Relaxed structures from a DFT study of an S vacancy near the interface of amorphous HfO2 on monolayer MoS2

They can include metastable forms and reference structures, such as a clean host or a free molecule. Learned potentials proposed many of the starting structures, and made any amorphous part.

A periodic cell (H8Hf46Mo16O96S31, charge -3, net moment 1 μB), relaxed in r2SCAN+rVV10:
197
Lattice="12.6898 0 0 0 10.9897 0 0 0 19.6023" pbc="T T T"
S 1.321 1.55 1.508
S 4.496 1.577 1.493
S 7.701 1.553 1.469
S 10.873 1.559 1.544
S 2.906 4.305 1.531
S 6.113 4.295 1.502
S 12.416 4.362 1.547
S 1.261 7.049 1.491
S 4.485 7.087 1.496
S 7.74 7.059 1.458
S 9.313 9.73 1.481
S 12.442 9.728 1.467
S 2.926 9.82 1.482
S 6.095 9.834 1.508
S 9.336 4.381 1.572
Mo 9.265 0.613 3.042
Mo 6.096 0.663 3.046
Mo 6.098 6.154 3.03
Mo 1.366 8.865 3.041
Mo 4.509 8.915 3.047
Mo 7.647 8.859 3.032
Mo 2.922 0.649 3.055
Mo 12.444 0.596 3.062
Mo 1.332 3.379 3.087
Mo 4.517 3.397 3.059
Mo 7.701 3.388 3.053
Mo 10.88 3.385 3.112
Mo 2.921 6.15 3.056
Mo 9.211 6.203 3.141
Mo 10.895 8.802 3.05
Mo 12.485 6.146 3.156
S 9.277 9.732 4.543
S 1.32 1.526 4.606
S 10.83 1.5 4.635
S 4.514 1.568 4.61
S 7.687 1.554 4.604
S 2.943 4.315 4.626
S 6.114 4.321 4.589
S 9.262 4.307 4.65
S 10.85 7.033 4.624
S 1.387 7.064 4.643
S 4.52 7.066 4.589
S 7.625 7.075 4.628
S 12.465 9.739 4.585
S 2.929 9.808 4.61
S 6.098 9.817 4.61
S 12.457 4.297 4.664
H 8.974 10.13 6.606
H 11.508 7.406 6.668
H 8.945 3.37 7.115
O 2.485 2.017 7.27
O 11.899 10.666 7.33
O 12.026 2.565 7.429
H 6.275 5.403 7.359
O 12.189 7.481 7.368
O 9.133 10.728 7.357
Hf 10.688 1.179 7.466
O 1.568 4.724 7.641
O 6.659 6.264 7.587
O 3.633 6.578 7.642
O 5.309 3.824 7.792
O 4.285 9.744 7.846
O 8.893 2.812 7.916
O 1.888 9.727 8.001
Hf 3.575 4.685 8.241
Hf 3.077 0.469 8.319
O 5.145 1.047 8.274
Hf 1.027 2.817 8.368
O 11.006 4.949 8.385
Hf 12.639 9.249 8.402
O 7.535 8.934 8.494
Hf 6.575 2.553 8.645
Hf 0.082 5.794 8.557
Hf 3.239 8.167 8.654
Hf 5.958 10.174 8.848
O 1.295 7.448 9.108
O 7.474 0.635 9.248
O 1.041 1.07 9.32
Hf 7.175 7.005 9.27
O 10.398 0.721 9.403
O 9.086 6.385 9.432
O 10.691 8.817 9.426
Hf 9.086 10.031 9.377
O 2.982 3.168 9.595
O 7.441 4.368 9.577
Hf 9.578 4.355 9.609
O 5.271 8.037 9.598
O 0.607 4.222 9.951
O 3.662 5.536 10.142
O 3.158 0.135 10.331
O 12.156 6.51 10.441
O 0.43 9.654 10.373
O 5.934 2.494 10.522
O 11.105 3.161 10.593
O 3.043 8.255 10.797
O 5.779 10.529 10.79
Hf 10.188 7.318 10.94
O 8.42 8.499 10.854
O 8.54 2.611 11.006
O 6.485 6.188 11.113
Hf 1.151 0.471 11.203
Hf 0.857 7.88 11.192
Hf 10.292 1.523 11.296
Hf 4.597 6.91 11.317
O 8.856 10.889 11.308
Hf 7.089 1.026 11.427
Hf 2.876 3.989 11.422
O 10.228 5.304 11.392
Hf 6.813 4.12 11.559
Hf 12.169 4.65 11.639
Hf 4.021 10.134 11.859
O 1.475 5.454 11.976
O 1.767 2.267 12.097
O 11.619 8.218 12.136
O 12.024 0.721 12.188
O 4.839 4.245 12.255
O 5.235 8.56 12.489
O 2.065 10.213 12.511
Hf 8.236 9.258 12.763
O 6.833 2.399 13.042
O 8.177 4.636 13.032
O 9.261 7.358 12.994
O 4.53 0.556 13.073
O 1.487 7.867 13.059
O 3.732 6.53 13.159
O 7.13 10.852 13.196
O 9.787 1.661 13.288
O 12.298 3.56 13.37
O 9.934 9.797 13.515
O 2.75 4.01 13.674
O 12.18 6.131 13.674
Hf 1.764 6.056 14.014
Hf 11.157 0.33 14.138
Hf 1.305 2.57 14.145
Hf 11.037 7.915 14.074
O 6.007 5.924 14.174
Hf 8.515 2.977 14.296
Hf 5.021 7.726 14.345
Hf 4.614 4.45 14.443
Hf 8.043 6.25 14.393
O 7.178 8.28 14.398
Hf 1.59 9.425 14.407
Hf 5.888 0.846 14.473
O 12.239 9.565 14.542
O 1.693 0.513 14.671
O 3.544 9.066 14.855
O 4.763 2.474 15.109
O 9.987 6.139 15.138
Hf 11.552 4.753 15.189
O 12.423 1.732 15.334
O 0.922 4.539 15.335
O 1.332 7.511 15.405
O 10.174 3.239 15.451
O 7.795 4.497 15.503
O 3.416 5.8 15.483
O 7.51 1.755 15.559
O 5.693 10.258 15.686
O 10.169 0.499 15.805
O 9.922 8.675 15.871
O 2.238 2.571 16.103
O 11.974 6.51 16.443
O 5.236 7.752 16.355
O 7.847 6.883 16.462
O 5.278 4.479 16.565
Hf 7.081 8.837 16.635
Hf 1.264 0.692 16.72
O 1.626 9.65 16.656
Hf 3.9 9.49 16.869
Hf 11.205 2.053 17.042
Hf 4.214 2.446 17.084
Hf 10.154 7.086 17.124
O 8.07 10.497 17.116
O 11.816 4.05 17.154
O 3.331 0.505 17.274
Hf 1.207 3.959 17.309
Hf 7.203 5.031 17.341
Hf 0.808 7.704 17.286
O 12.059 0.086 17.382
Hf 10.238 10.158 17.378
Hf 3.798 5.969 17.462
Hf 7.715 1.5 17.551
O 1.617 5.897 17.84
O 3.047 7.887 17.78
O 5.769 1.577 17.893
O 11.57 8.439 17.933
O 0.519 2.177 17.993
O 3.235 3.978 18.027
O 7.859 3.392 18.096
O 5.649 9.314 18.148
O 9.737 1.211 18.178
O 9.147 5.64 18.224
O 8.899 8.485 18.224
O 5.667 6.021 18.49
H 9.474 4.977 18.85
H 5.844 9.932 18.869
H 8.762 8.355 19.174
H 5.806 6.596 19.257

A periodic cell (H8Hf46Mo16O96S31, charge -2), relaxed in r2SCAN+rVV10:
197
Lattice="12.6898 0 0 0 10.9897 0 0 0 19.6023" pbc="T T T"
S 11.051 6.924 1.437
S 1.476 1.395 1.53
S 4.591 1.387 1.528
S 7.779 1.397 1.469
S 11.02 1.411 1.505
S 6.186 4.14 1.516
S 9.43 4.137 1.479
S 12.654 4.243 1.546
S 7.783 6.9 1.468
S 6.176 9.637 1.536
S 12.588 9.567 1.458
S 9.4 9.669 1.484
S 3.028 4.215 1.605
S 4.505 6.88 1.588
S 2.992 9.545 1.552
Mo 9.387 0.503 3.027
Mo 7.814 3.236 3.024
Mo 9.403 5.989 3.006
Mo 7.797 8.728 3.033
Mo 10.986 8.72 3.023
Mo 3.025 0.447 3.093
Mo 12.576 0.449 3.056
Mo 6.207 0.48 3.065
Mo 1.492 3.222 3.12
Mo 4.634 3.213 3.109
Mo 11.01 3.258 3.059
Mo 6.219 5.979 3.068
Mo 12.593 6.116 3.086
Mo 1.371 8.6 3.08
Mo 4.629 8.695 3.112
Mo 3.072 5.955 3.254
S 9.392 9.636 4.549
S 1.434 1.352 4.626
S 4.626 1.363 4.644
S 7.806 1.418 4.591
S 10.963 1.402 4.604
S 6.258 4.142 4.614
S 9.402 4.168 4.576
S 12.572 4.204 4.618
S 7.832 6.896 4.581
S 10.954 6.89 4.586
S 2.995 9.585 4.635
S 6.236 9.64 4.636
S 12.577 9.603 4.598
S 3.078 4.093 4.725
S 1.464 6.873 4.713
S 4.697 6.888 4.694
H 8.981 10.122 6.64
H 11.376 7.451 6.799
H 8.947 3.417 7.129
O 2.464 2.057 7.263
O 11.881 10.683 7.296
O 9.116 10.77 7.346
O 12.015 2.594 7.395
H 6.266 5.453 7.37
O 12.144 7.525 7.386
Hf 10.685 1.202 7.485
O 1.55 4.766 7.632
O 6.671 6.315 7.559
O 3.615 6.622 7.633
O 5.298 3.878 7.787
O 4.274 9.792 7.842
O 8.884 2.841 7.913
O 1.876 9.777 7.994
Hf 3.558 4.727 8.239
Hf 3.066 0.516 8.32
O 5.135 1.094 8.269
Hf 1.006 2.858 8.359
O 10.993 4.988 8.374
Hf 12.631 9.297 8.414
O 7.527 8.975 8.489
Hf 6.559 2.6 8.643
Hf 0.07 5.832 8.564
Hf 3.227 8.212 8.648
Hf 5.948 10.217 8.845
O 1.275 7.502 9.092
O 7.465 0.68 9.243
O 1.011 1.113 9.315
Hf 7.162 7.042 9.263
O 10.405 0.75 9.407
O 9.077 6.435 9.429
O 10.676 8.863 9.426
Hf 9.068 10.071 9.387
O 2.962 3.21 9.588
O 7.429 4.422 9.567
Hf 9.566 4.403 9.613
O 5.259 8.078 9.59
O 0.59 4.267 9.945
O 3.647 5.581 10.137
O 3.139 0.186 10.328
O 12.143 6.554 10.443
O 0.417 9.701 10.377
O 5.919 2.545 10.516
O 11.094 3.206 10.588
O 3.029 8.299 10.79
O 5.763 10.577 10.783
Hf 10.174 7.365 10.942
O 8.406 8.548 10.854
O 8.528 2.662 10.997
O 6.47 6.236 11.108
Hf 1.136 0.524 11.203
Hf 0.845 7.924 11.19
Hf 10.279 1.571 11.298
Hf 4.581 6.954 11.318
O 8.844 10.94 11.306
Hf 7.074 1.075 11.42
Hf 2.862 4.034 11.419
O 10.214 5.348 11.391
Hf 6.796 4.172 11.553
Hf 12.157 4.694 11.64
Hf 4.005 10.183 11.854
O 1.462 5.503 11.97
O 1.749 2.319 12.096
O 11.605 8.266 12.136
O 12.01 0.769 12.191
O 4.824 4.302 12.253
O 5.218 8.607 12.487
O 2.051 10.265 12.508
Hf 8.223 9.311 12.763
O 6.819 2.452 13.031
O 8.157 4.693 13.028
O 9.246 7.409 12.994
O 4.512 0.616 13.056
O 1.472 7.917 13.055
O 3.72 6.581 13.167
O 7.113 10.904 13.187
O 9.775 1.714 13.286
O 12.283 3.609 13.373
O 9.921 9.85 13.515
O 2.733 4.063 13.673
O 12.164 6.18 13.671
Hf 1.749 6.104 14.01
Hf 11.144 0.382 14.138
Hf 1.292 2.623 14.147
Hf 11.022 7.965 14.07
O 5.989 5.982 14.185
Hf 8.502 3.035 14.283
Hf 5.008 7.787 14.347
Hf 4.595 4.508 14.443
Hf 8.026 6.303 14.394
O 7.165 8.336 14.401
Hf 1.572 9.481 14.399
Hf 5.867 0.903 14.456
O 12.221 9.615 14.548
O 1.679 0.568 14.669
O 3.523 9.115 14.849
O 4.745 2.528 15.108
O 9.969 6.191 15.138
Hf 11.536 4.804 15.187
O 12.409 1.784 15.34
O 0.905 4.593 15.341
O 1.318 7.562 15.398
O 7.495 1.808 15.539
O 10.157 3.291 15.453
O 7.779 4.546 15.502
O 3.392 5.848 15.492
O 5.678 10.305 15.656
O 10.15 0.553 15.805
O 9.892 8.729 15.871
O 2.224 2.626 16.108
O 11.955 6.567 16.436
O 5.218 7.814 16.372
O 7.823 6.939 16.467
O 5.258 4.529 16.566
Hf 7.057 8.899 16.621
Hf 1.248 0.749 16.719
O 1.606 9.705 16.65
Hf 3.87 9.542 16.859
Hf 11.191 2.109 17.041
Hf 4.199 2.499 17.081
Hf 10.135 7.138 17.118
O 8.047 10.551 17.137
O 11.795 4.107 17.162
O 3.314 0.559 17.276
Hf 1.189 4.017 17.316
Hf 7.178 5.083 17.335
Hf 0.787 7.761 17.267
O 12.041 0.146 17.392
Hf 10.225 10.21 17.365
Hf 7.71 1.565 17.519
Hf 3.774 6.02 17.466
O 3.025 7.942 17.787
O 5.761 1.606 17.884
O 1.586 5.959 17.871
O 11.557 8.507 17.916
O 0.507 2.235 18.002
O 3.216 4.032 18.034
O 7.819 3.448 18.117
O 5.616 9.455 18.137
O 9.718 1.281 18.181
O 9.136 5.674 18.208
O 8.883 8.53 18.231
O 5.643 6.061 18.501
H 5.806 10.266 18.629
H 9.5 4.952 18.736
H 8.753 8.371 19.174
H 5.74 6.595 19.303

A periodic cell (H8Hf46Mo16O96S31, charge -1, net moment 1 μB), relaxed in r2SCAN+rVV10:
197
Lattice="12.6898 0 0 0 10.9897 0 0 0 19.6023" pbc="T T T"
S 1.271 1.435 1.521
S 4.445 1.433 1.506
S 7.644 1.421 1.488
S 2.847 4.178 1.526
S 6.047 4.171 1.5
S 9.271 4.21 1.541
S 12.343 4.24 1.538
S 1.202 6.941 1.509
S 4.43 6.944 1.518
S 7.708 6.905 1.514
S 9.295 9.626 1.54
S 12.396 9.629 1.494
S 2.871 9.684 1.51
S 6.057 9.676 1.527
S 10.821 1.449 1.555
Mo 6.047 6.012 3.048
Mo 2.864 0.524 3.075
Mo 6.047 0.52 3.061
Mo 9.218 0.51 3.069
Mo 12.398 0.496 3.083
Mo 1.271 3.273 3.088
Mo 4.456 3.265 3.063
Mo 7.638 3.258 3.055
Mo 10.809 3.287 3.117
Mo 2.85 6.014 3.064
Mo 9.226 5.981 3.142
Mo 12.336 6.058 3.102
Mo 7.644 8.738 3.053
Mo 10.883 8.715 3.104
Mo 1.284 8.753 3.067
Mo 4.46 8.767 3.068
S 1.272 1.428 4.628
S 4.461 1.437 4.623
S 7.623 1.43 4.619
S 10.788 1.413 4.642
S 2.88 4.189 4.628
S 6.049 4.187 4.601
S 1.275 6.916 4.635
S 4.459 6.924 4.607
S 7.611 6.931 4.627
S 9.236 9.632 4.583
S 2.877 9.674 4.627
S 6.061 9.672 4.621
S 12.413 9.654 4.631
S 9.19 4.168 4.672
S 12.397 4.226 4.655
S 10.774 6.925 4.652
H 8.98 10.137 6.658
H 11.357 7.435 6.846
H 8.988 3.403 7.143
O 2.482 2.039 7.233
O 11.901 10.681 7.294
O 12.05 2.585 7.357
H 6.279 5.424 7.418
O 12.166 7.518 7.372
O 9.144 10.782 7.36
Hf 10.708 1.204 7.524
O 1.584 4.762 7.62
O 6.681 6.297 7.57
O 3.633 6.622 7.635
O 5.318 3.871 7.787
O 4.298 9.791 7.827
O 8.927 2.822 7.923
O 1.897 9.775 7.98
Hf 3.089 0.515 8.318
O 5.159 1.088 8.264
Hf 1.032 2.853 8.344
Hf 3.587 4.729 8.264
O 11.013 4.986 8.359
Hf 12.65 9.291 8.41
O 7.552 8.974 8.482
Hf 0.095 5.823 8.566
Hf 3.248 8.218 8.645
Hf 6.583 2.589 8.653
Hf 5.969 10.21 8.848
O 1.296 7.503 9.082
O 7.488 0.673 9.249
O 1.037 1.112 9.305
Hf 7.192 7.042 9.266
O 10.444 0.728 9.432
O 9.102 6.427 9.428
O 10.7 8.848 9.418
Hf 9.094 10.06 9.397
O 2.979 3.199 9.583
O 7.461 4.403 9.564
Hf 9.597 4.396 9.611
O 5.286 8.084 9.585
O 0.593 4.257 9.917
O 3.691 5.559 10.153
O 3.163 0.176 10.325
O 12.181 6.544 10.447
O 0.437 9.7 10.368
O 5.941 2.536 10.522
O 11.117 3.192 10.583
O 3.053 8.291 10.78
O 5.784 10.571 10.784
Hf 10.205 7.351 10.94
O 8.433 8.537 10.851
O 8.553 2.651 11.009
O 6.496 6.227 11.103
Hf 1.161 0.517 11.195
Hf 0.871 7.929 11.184
Hf 10.305 1.565 11.314
Hf 4.611 6.962 11.31
O 8.87 10.929 11.313
Hf 7.099 1.064 11.426
Hf 2.922 4.004 11.435
O 10.248 5.337 11.385
Hf 6.835 4.161 11.556
Hf 12.193 4.676 11.636
Hf 4.031 10.182 11.859
O 1.505 5.451 11.968
O 1.786 2.302 12.093
O 11.636 8.261 12.131
O 12.042 0.76 12.197
O 4.87 4.269 12.271
O 5.242 8.602 12.489
O 2.07 10.246 12.498
Hf 8.258 9.3 12.762
O 6.853 2.438 13.039
O 8.194 4.681 13.03
O 9.28 7.396 12.99
O 1.506 7.891 13.045
O 4.537 0.616 13.059
O 3.757 6.561 13.155
O 7.138 10.885 13.186
O 9.807 1.697 13.298
O 12.312 3.585 13.369
O 9.955 9.836 13.519
O 2.781 4.033 13.679
O 12.199 6.159 13.657
Hf 1.79 6.081 13.998
Hf 11.182 0.362 14.139
Hf 1.327 2.6 14.142
Hf 11.06 7.946 14.063
O 6.027 5.964 14.19
Hf 8.538 3.021 14.284
Hf 5.039 7.764 14.342
Hf 4.641 4.481 14.445
Hf 8.063 6.29 14.392
O 7.197 8.322 14.399
Hf 1.606 9.457 14.392
Hf 5.902 0.89 14.455
O 12.257 9.594 14.551
O 1.714 0.545 14.669
O 3.559 9.1 14.842
O 4.791 2.512 15.126
O 10.006 6.176 15.132
Hf 11.573 4.785 15.176
O 12.449 1.765 15.344
O 0.943 4.569 15.325
O 1.365 7.539 15.39
O 7.529 1.796 15.543
O 10.193 3.276 15.459
O 7.821 4.535 15.507
O 3.437 5.829 15.484
O 5.713 10.295 15.659
O 10.188 0.54 15.809
O 9.935 8.718 15.873
O 2.269 2.601 16.105
O 11.995 6.552 16.42
O 5.253 7.8 16.369
O 7.865 6.933 16.471
O 5.302 4.514 16.587
Hf 7.091 8.893 16.604
O 1.644 9.682 16.649
Hf 1.285 0.725 16.717
Hf 3.904 9.52 16.851
Hf 11.23 2.094 17.038
Hf 4.24 2.47 17.092
Hf 10.176 7.121 17.109
O 8.084 10.536 17.147
O 11.841 4.091 17.157
O 3.35 0.537 17.288
Hf 1.234 3.992 17.294
Hf 7.218 5.074 17.331
Hf 0.829 7.735 17.26
O 12.079 0.126 17.401
Hf 10.263 10.192 17.359
Hf 7.751 1.556 17.517
Hf 3.818 6.001 17.455
O 3.069 7.922 17.796
O 5.803 1.577 17.908
O 1.636 5.93 17.85
O 11.603 8.469 17.934
O 0.549 2.219 18.005
O 3.261 4.008 18.04
O 7.849 3.439 18.131
O 5.656 9.448 18.135
O 9.755 1.27 18.187
O 9.183 5.668 18.224
O 8.945 8.519 18.241
O 5.69 6.078 18.505
H 5.845 10.3 18.555
H 9.548 4.911 18.699
H 5.853 6.775 19.153
H 8.831 8.382 19.189

A periodic cell (H8Hf46Mo16O96S31), relaxed in r2SCAN+rVV10:
197
Lattice="12.6898 0 0 0 10.9897 0 0 0 19.6023" pbc="T T T"
S 1.262 1.334 1.535
S 4.432 1.331 1.524
S 7.629 1.336 1.497
S 2.839 4.08 1.54
S 6.028 4.085 1.496
S 9.263 4.143 1.54
S 12.349 4.146 1.549
S 1.201 6.835 1.538
S 4.419 6.847 1.535
S 7.694 6.841 1.518
S 12.36 9.525 1.527
S 2.85 9.579 1.536
S 10.809 1.368 1.555
S 9.255 9.544 1.554
S 6.045 9.575 1.552
Mo 7.627 3.184 3.049
Mo 2.849 0.423 3.095
Mo 6.038 0.428 3.077
Mo 9.209 0.432 3.076
Mo 12.375 0.406 3.093
Mo 1.264 3.173 3.103
Mo 4.447 3.17 3.074
Mo 10.802 3.214 3.116
Mo 2.846 5.914 3.085
Mo 6.045 5.919 3.052
Mo 9.248 5.947 3.107
Mo 12.342 5.945 3.129
Mo 1.256 8.647 3.091
Mo 7.642 8.649 3.085
Mo 10.814 8.601 3.104
Mo 4.447 8.665 3.092
S 1.254 1.326 4.648
S 4.45 1.342 4.64
S 10.777 1.344 4.643
S 7.616 1.36 4.624
S 2.874 4.086 4.646
S 6.045 4.095 4.606
S 9.184 4.123 4.648
S 4.46 6.821 4.627
S 7.632 6.815 4.634
S 2.856 9.572 4.647
S 6.047 9.582 4.645
S 9.239 9.557 4.608
S 12.366 9.551 4.637
S 12.392 4.128 4.674
S 1.268 6.814 4.665
S 10.778 6.828 4.667
H 9.002 10.13 6.69
H 11.239 7.458 7.001
O 2.474 2.056 7.211
H 9.011 3.429 7.154
O 12.055 2.597 7.327
O 11.895 10.691 7.268
H 6.282 5.452 7.432
O 12.124 7.54 7.377
O 9.142 10.813 7.357
Hf 10.715 1.218 7.546
O 1.585 4.788 7.604
O 6.691 6.328 7.554
O 3.629 6.652 7.623
O 5.319 3.903 7.781
O 4.3 9.823 7.814
O 8.939 2.834 7.921
O 1.897 9.806 7.964
Hf 3.091 0.545 8.313
O 5.161 1.118 8.255
Hf 1.031 2.877 8.331
Hf 3.588 4.758 8.266
O 11.012 5.01 8.343
Hf 12.651 9.316 8.41
O 7.557 9.001 8.476
Hf 0.096 5.845 8.566
Hf 3.248 8.25 8.635
Hf 6.583 2.616 8.655
Hf 5.971 10.237 8.845
O 1.291 7.537 9.059
O 7.491 0.701 9.246
O 1.033 1.139 9.294
Hf 7.196 7.068 9.262
O 10.463 0.739 9.444
O 9.108 6.456 9.421
O 10.699 8.873 9.412
Hf 9.092 10.084 9.407
O 2.973 3.222 9.57
O 7.466 4.432 9.556
Hf 9.601 4.424 9.609
O 5.289 8.113 9.574
O 0.586 4.282 9.9
O 3.699 5.58 10.15
O 3.162 0.203 10.318
O 12.187 6.57 10.444
O 0.438 9.729 10.361
O 5.941 2.566 10.519
O 11.119 3.216 10.577
O 3.051 8.316 10.766
O 8.435 8.564 10.849
O 5.785 10.6 10.779
Hf 10.209 7.377 10.94
O 8.554 2.679 11.007
O 6.496 6.254 11.096
Hf 1.161 0.547 11.189
Hf 0.874 7.958 11.177
Hf 10.307 1.594 11.32
Hf 4.612 6.995 11.302
O 8.871 10.958 11.315
Hf 7.098 1.092 11.426
Hf 2.934 4.021 11.434
O 10.253 5.363 11.38
Hf 6.841 4.191 11.553
Hf 12.199 4.699 11.633
Hf 4.033 10.216 11.857
O 1.513 5.465 11.958
O 1.79 2.329 12.087
O 11.64 8.291 12.126
O 12.046 0.788 12.199
O 4.879 4.29 12.273
O 5.238 8.631 12.484
O 2.07 10.274 12.491
Hf 8.265 9.329 12.762
O 4.541 0.654 13.05
O 6.859 2.466 13.038
O 8.198 4.71 13.03
O 9.285 7.424 12.987
O 1.511 7.916 13.035
O 3.762 6.585 13.147
O 7.138 10.911 13.183
O 9.812 1.725 13.301
O 12.315 3.607 13.365
O 9.963 9.864 13.519
O 12.203 6.181 13.642
O 2.789 4.056 13.675
Hf 1.797 6.104 13.988
Hf 11.191 0.387 14.137
Hf 1.334 2.625 14.138
Hf 11.07 7.971 14.059
O 6.032 5.99 14.193
Hf 8.544 3.051 14.282
Hf 5.041 7.788 14.335
Hf 5.905 0.923 14.449
Hf 4.648 4.504 14.44
Hf 8.066 6.32 14.389
O 7.199 8.353 14.394
Hf 1.613 9.485 14.384
O 12.264 9.618 14.555
O 1.72 0.572 14.668
O 3.569 9.135 14.836
O 4.799 2.542 15.132
O 10.009 6.201 15.127
Hf 11.579 4.812 15.165
O 12.457 1.793 15.348
O 0.949 4.596 15.319
O 1.385 7.565 15.38
O 7.533 1.827 15.539
O 10.198 3.304 15.461
O 7.827 4.564 15.51
O 3.445 5.853 15.479
O 5.72 10.335 15.664
O 10.195 0.572 15.81
O 9.933 8.749 15.87
O 2.277 2.629 16.106
O 12.001 6.594 16.392
O 5.26 7.835 16.365
O 7.868 6.965 16.471
O 5.307 4.542 16.602
Hf 7.099 8.931 16.588
O 1.652 9.71 16.645
Hf 1.291 0.754 16.716
Hf 3.91 9.55 16.846
Hf 11.236 2.127 17.036
Hf 4.246 2.498 17.096
Hf 10.181 7.147 17.098
O 11.845 4.128 17.156
Hf 0.835 7.765 17.243
O 8.091 10.569 17.159
O 3.355 0.566 17.295
Hf 1.239 4.023 17.288
Hf 7.217 5.108 17.327
Hf 10.27 10.221 17.348
O 12.085 0.157 17.41
Hf 3.822 6.028 17.447
Hf 7.759 1.593 17.509
O 1.636 5.962 17.849
O 3.08 7.952 17.8
O 5.812 1.608 17.921
O 11.611 8.493 17.933
O 0.556 2.253 18.01
O 3.264 4.039 18.049
O 7.846 3.476 18.147
O 5.667 9.482 18.138
O 9.759 1.312 18.192
O 9.194 5.699 18.231
O 8.955 8.545 18.239
O 5.696 6.142 18.511
H 5.858 10.354 18.518
H 9.571 4.906 18.628
H 5.858 6.952 19.01
H 8.845 8.386 19.182
